Relaxed structures from a DFT study of one Sr atom on free-standing monolayer h-BN with a six-atom hole (one ring)

They can include metastable forms and reference structures, such as a clean host or a free molecule. Learned potentials proposed many of the starting structures, and made any amorphous part.

A slab (B33N33Sr), relaxed in r2SCAN+rVV10:
67
Lattice="14.9964 0 0 -7.4982 12.9873 0 0 0 14" pbc="T T F"
N 8.717 0.732 0.05
N 11.202 0.734 0.026
B 9.959 1.456 0.031
B 12.372 1.507 0.009
N -0.021 2.808 0.014
N 2.465 2.94 0.031
N 4.982 2.905 0.043
N 7.474 2.899 0.039
N 9.967 2.901 0.019
N 12.46 2.907 0.001
B -1.224 3.569 0.006
B 1.124 3.601 0.018
B 6.24 3.632 0.038
B 8.725 3.625 0.027
B 11.214 3.632 0.009
B 3.757 3.668 0.032
N -1.273 5.043 0.009
N 1.211 5.056 0.014
N 3.723 5.079 0.023
N 6.223 5.066 0.032
N 8.722 5.064 0.026
N 11.218 5.067 0.012
B -2.518 5.777 0.016
B -0.039 5.781 0.015
B 2.451 5.789 0.021
B 4.977 5.798 0.03
B 7.477 5.787 0.034
B 9.975 5.788 0.025
N -2.53 7.226 0.033
N -0.033 7.226 0.028
N 2.467 7.228 0.029
N 4.967 7.226 0.036
N 7.471 7.224 0.045
N 9.972 7.225 0.04
B -1.281 7.947 0.039
B 6.216 7.939 0.048
B -3.78 7.962 0.046
B 1.214 7.951 0.036
B 3.718 7.964 0.038
N 3.725 9.4 0.048
N 5.028 11.59 0.047
B 3.779 12.247 0.043
Sr 7.258 12.878 0.043
N 3.753 0.708 0.067
N 6.234 0.728 0.067
B 5.03 1.463 0.06
B 7.484 1.454 0.053
B 2.835 1.666 0.05
B 8.727 7.939 0.052
N -3.793 9.407 0.062
N -1.282 9.389 0.059
N 1.219 9.391 0.051
N 6.212 9.377 0.061
N 8.723 9.38 0.069
B 7.466 10.004 0.072
B -2.537 10.107 0.067
B -0.031 10.107 0.06
B 2.475 10.116 0.051
B -5.045 10.186 0.068
B 4.973 10.18 0.053
N -5.102 11.608 0.068
N -2.539 11.552 0.075
N -0.03 11.553 0.068
N 2.48 11.557 0.053
B -3.842 12.203 0.072
B -1.284 12.259 0.072
B 1.233 12.268 0.058

A slab (B33N33Sr), relaxed in r2SCAN+rVV10:
67
Lattice="14.9964 0 0 -7.4982 12.9873 0 0 0 14" pbc="T T F"
N 3.766 0.717 6.968
N 6.251 0.715 6.994
N 8.734 0.711 7.021
N 11.215 0.692 7.033
B 5.01 1.44 6.981
B 7.484 1.438 7.01
B 9.938 1.446 7.032
B 2.596 1.491 6.965
B 12.135 1.648 7.034
N -0.008 2.791 6.997
N 2.507 2.891 6.972
N 5.001 2.884 6.984
N 7.494 2.883 7.014
N 9.986 2.888 7.035
N 12.503 2.923 7.033
B -1.153 3.584 7.013
B 1.195 3.552 6.986
B 3.754 3.615 6.98
B 6.243 3.608 6.999
B 8.728 3.615 7.024
B 11.211 3.651 7.033
N -1.24 5.039 7.01
N 1.244 5.026 6.99
N 6.246 5.047 6.999
N 8.745 5.05 7.019
N 3.75 5.05 6.985
N 11.245 5.061 7.026
B -2.48 5.772 7.014
B 0.01 5.764 6.999
B 2.489 5.76 6.988
B 4.993 5.771 6.991
B 7.491 5.77 7.005
B 9.991 5.781 7.017
N -2.496 7.211 7.004
N 0.004 7.209 6.997
N 2.501 7.21 6.991
N 4.996 7.208 6.991
N 7.497 7.207 6.996
N 10.001 7.21 7.004
B -3.746 7.947 6.998
B -1.243 7.934 6.998
B 1.253 7.931 6.994
B 3.751 7.945 6.992
B 6.241 7.922 6.991
B 8.752 7.923 6.994
N -3.754 9.383 6.986
N -1.247 9.374 6.993
N 1.253 9.373 6.997
N 3.764 9.39 6.995
N 6.245 9.364 6.986
N 8.756 9.36 6.981
B 7.501 9.987 6.979
B -2.503 10.099 6.986
B 0.002 10.09 6.996
B 2.508 10.09 7.001
B -5.002 10.163 6.979
B 5.016 10.17 6.994
N -2.509 11.54 6.981
N 0.001 11.536 7
N 2.511 11.535 7.011
N -5.056 11.573 6.971
N 5.074 11.592 7.002
B -3.808 12.231 6.972
B 1.256 12.242 7.012
B 3.814 12.187 7.015
B -1.261 12.251 6.991
Sr -7.287 12.861 6.98
